Relaxed structures from a DFT study of the reaction Si-H + HBr → Si-Br + H2 of one molecule with one Si-H bond in hydrogenated amorphous silicon nitride (SiN:H) with 20% H (modelled as Si44N62H26)

They can include metastable forms, forms that only their symmetry keeps from distorting, and reference structures, such as a clean host or a free molecule. Many lattices were held, and may come from another functional. Learned potentials proposed many of the starting structures, and made any amorphous part.

A cell of the film with the gas or its products, at a minimum along the reaction's path (1 Br, 27 H, 62 N and 44 Si atoms), relaxed in r2SCAN+rVV10:
134
Lattice="11.0568 -0.1076 -0.2274 -0.1073 10.9765 0.3192 -0.229 0.3193 11.3428" pbc="T T T"
Si 3.027 9.054 0.366
H 2.944 6.708 0.5
N 1.813 1.19 0.582
N 5.561 1.462 0.78
N 3.58 7.455 0.799
N 4.354 10.014 0.83
N 8.626 0.862 1.049
Si 4.736 2.94 0.985
N 6.072 4.071 1.036
N 8.848 3.967 1.066
H 1.25 4.433 1.24
Si 0.711 10.827 1.226
N 0.737 3.568 1.424
N 1.782 9.492 1.486
Si 6.977 0.927 1.605
Si 1.902 2.341 1.826
H 10.099 8.83 1.846
Si 10.317 3.905 1.942
N 3.427 3.127 2.059
Si 7.433 3.695 2.085
N 10.705 8.059 2.107
N 10.97 0.138 2.163
H 6.558 6.449 2.308
H 5.089 5.236 2.361
N 6.559 10.32 2.393
Si 9.544 1.038 2.537
Si 3.838 7.161 2.525
Si 4.895 9.988 2.501
H 7.293 9.649 2.581
N 10.575 5.371 2.755
Si 1.258 8.573 2.812
N 7.054 2.113 2.853
N 4.278 5.554 2.904
N 9.903 2.677 3.104
N 2.25 7.228 3.092
Si 10.099 6.941 3.187
N 4.849 8.407 3.248
N 4.454 0.244 3.263
N 1.938 1.497 3.353
Si 3.43 4.179 3.441
N 7.808 4.585 3.515
Si 7.204 6.172 3.604
N 8.515 7.304 3.669
Si 0.933 0.18 3.794
N 8.772 0.367 3.965
Si 3.465 1.384 4.091
N 1.849 4.457 4.083
H 2.223 6.999 4.08
Si 9.078 3.6 4.342
N 1.271 9.489 4.295
H 5.025 11.028 4.345
Si 7.377 1.4 4.44
Si 0.416 5.336 4.457
N 4.173 3.03 4.582
H 1.697 3.589 4.614
Si 5.63 8.243 4.844
N 6.09 6.588 4.935
N 0.22 7.013 4.866
N 10.271 4.451 5.249
Si 8.527 7.951 5.275
N 0.312 0.433 5.418
N 8.103 2.637 5.363
N 7.137 8.981 5.399
N 9.903 8.948 5.509
N 3.14 0.618 5.6
N 6.156 0.575 5.553
Si 0.511 8.567 5.629
Si 9.642 10.66 5.566
H 2.86 6.4 5.843
H 3.252 7.038 5.844
H 3.642 9.057 5.777
N 4.607 8.866 6.058
Si 4.572 3.557 6.188
N 8.37 6.481 6.232
N 6.108 4.349 6.494
Si 6.689 6.045 6.504
Si 4.588 0.771 6.556
Si 9.612 5.341 6.585
Si 7.04 10.244 6.571
Si 1.583 10.963 6.748
Si 7.473 3.268 6.821
Br 2.304 4.176 6.875
N 8.632 10.844 6.929
N 1.442 9.153 7.11
N 4.537 2.299 7.353
N 8.66 4.278 7.53
H 0.764 5.75 7.526
N -0.172 6.104 7.707
N 7.363 1.91 7.841
H 4.115 5.444 7.808
Si 4.769 9.118 7.777
Si 8.831 0.945 7.92
H 10.069 1.75 7.87
N 1.617 0.717 7.978
H 1.281 1.673 8.026
N 6.247 6.791 8.046
N 6.441 9.677 8.069
N 4.026 10.615 8.095
H 9.192 3.754 8.223
N 3.714 7.943 8.518
Si 4.619 6.497 8.665
H 9.239 8.322 8.665
Si 2.028 8.492 8.743
Si 4.172 2.764 9.013
N 9.075 7.388 9.049
Si 10.522 6.46 9.079
H 3.129 3.756 9.193
Si 2.824 11.122 9.225
Si 6.85 2.186 9.445
Si 7.42 7.085 9.404
N 5.654 3.4 9.634
N 0.921 7.463 9.644
Si 7.016 10.16 9.674
N 8.57 11.097 9.773
N 3.635 1.342 9.89
N 6.26 0.552 10.014
N 2.352 9.693 10.047
N 8.255 2.821 10.202
N 10.168 5.13 10.157
N 7.404 5.574 10.289
N 4.675 5.952 10.279
N 6.896 8.543 10.323
H -0.091 4.636 10.599
H 0.883 7.856 10.587
Si 8.659 4.468 10.706
Si 5.894 4.832 10.661
Si 8.993 1.351 10.771
H 10.418 1.685 10.792
Si 4.83 0.67 10.95
H 4.439 6.667 10.983
H 2.102 1.634 11.052
H 3.77 3.566 11.101
H 6.994 8.415 11.332
H 10.595 10.562 11.315

A cell of the film after the reaction, with the volatile product taken out (1 Br, 25 H, 62 N and 44 Si atoms), relaxed in r2SCAN+rVV10:
132
Lattice="11.0568 -0.1076 -0.2274 -0.1073 10.9765 0.3192 -0.229 0.3193 11.3428" pbc="T T T"
H 3.058 6.697 0.413
Si 3.01 9.07 0.366
N 1.782 1.177 0.56
N 5.545 1.478 0.77
N 3.568 7.485 0.818
N 4.327 10.045 0.816
N 8.605 0.856 1.046
Si 4.722 2.955 0.982
N 8.854 3.946 1.069
N 6.082 4.057 1.053
Si 0.687 10.812 1.225
H 1.254 4.432 1.256
N 0.737 3.563 1.408
N 1.766 9.488 1.494
Si 6.953 0.924 1.599
Si 1.889 2.324 1.809
Si 10.322 3.884 1.943
H 10.1 8.809 1.877
N 3.402 3.119 2.048
Si 7.441 3.676 2.095
N 10.709 8.03 2.109
N 10.946 0.11 2.159
H 5.04 5.194 2.333
H 6.566 6.418 2.308
N 6.547 10.306 2.358
Si 9.526 1.018 2.533
Si 3.826 7.145 2.526
H 7.289 9.645 2.548
Si 4.888 9.971 2.482
N 10.589 5.348 2.76
Si 1.257 8.556 2.818
N 7.047 2.098 2.86
N 4.239 5.527 2.883
N 9.907 2.652 3.1
N 2.247 7.212 3.124
Si 10.113 6.917 3.198
N 4.849 8.388 3.237
N 4.458 0.22 3.251
N 1.938 1.455 3.318
Si 3.39 4.15 3.452
N 7.828 4.563 3.523
Si 7.224 6.153 3.602
N 8.532 7.285 3.676
Si 0.919 0.159 3.784
N 8.756 0.341 3.958
Si 3.466 1.365 4.06
N 1.787 4.319 4.146
H 2.234 7.002 4.118
Si 9.094 3.571 4.346
N 1.258 9.472 4.298
H 5.015 10.996 4.342
Si 7.375 1.388 4.442
N 4.18 3.006 4.548
Si 0.41 5.292 4.467
H 1.678 3.49 4.739
Si 5.624 8.224 4.84
N 6.14 6.585 4.928
N 0.221 6.981 4.883
N 10.278 4.422 5.262
Si 8.522 7.939 5.281
N 0.299 0.421 5.411
N 8.146 2.594 5.37
N 7.126 8.976 5.401
N 9.898 8.935 5.515
N 3.123 0.619 5.574
N 6.138 0.591 5.556
Si 0.503 8.545 5.632
Si 9.628 10.645 5.562
H 3.6 8.92 5.777
N 4.583 8.828 6.048
Si 4.684 3.685 6.071
Br 3.399 5.609 6.144
N 8.405 6.482 6.263
Si 4.553 0.858 6.532
N 6.239 4.342 6.46
Si 6.719 6.047 6.514
Si 9.644 5.326 6.598
Si 7.014 10.244 6.567
Si 1.586 10.958 6.724
Si 7.542 3.257 6.824
N 8.611 10.834 6.927
N 1.437 9.135 7.103
N 4.416 2.451 7.255
N 8.726 4.244 7.555
H 0.808 5.619 7.563
N -0.106 6.036 7.722
N 7.328 1.91 7.841
Si 4.737 9.146 7.753
N 1.649 0.769 7.927
Si 8.783 0.926 7.925
H 10.034 1.723 7.883
N 6.239 6.764 8.063
N 6.408 9.677 8.063
N 4.019 10.675 8.069
H 9.295 3.72 8.216
H 0.75 1.032 8.321
H 4.098 5.259 8.358
N 3.717 7.956 8.533
H 9.265 8.274 8.634
Si 2.022 8.496 8.747
Si 4.633 6.523 8.803
Si 4.084 2.841 8.941
H 2.93 3.751 8.999
N 9.099 7.346 9.031
Si 10.552 6.421 9.086
Si 2.815 11.151 9.21
Si 6.784 2.217 9.436
Si 7.437 7.066 9.399
N 5.582 3.45 9.613
N 0.931 7.457 9.656
Si 6.987 10.159 9.669
N 8.543 11.083 9.773
N 3.62 1.398 9.851
N 6.227 0.564 9.998
N 2.334 9.721 10.041
N 8.195 2.819 10.208
N 10.186 5.097 10.168
N 7.428 5.563 10.296
N 6.926 8.538 10.313
N 4.779 6.101 10.449
H 0.882 7.851 10.598
Si 8.665 4.449 10.707
H -0.076 4.619 10.654
Si 5.907 4.856 10.694
Si 8.943 1.348 10.764
H 10.37 1.686 10.763
Si 4.796 0.705 10.931
H 1.964 1.69 10.991
H 3.76 3.618 11.1
H 4.713 6.836 11.161
H 7.074 8.42 11.318
H 10.579 10.556 11.304
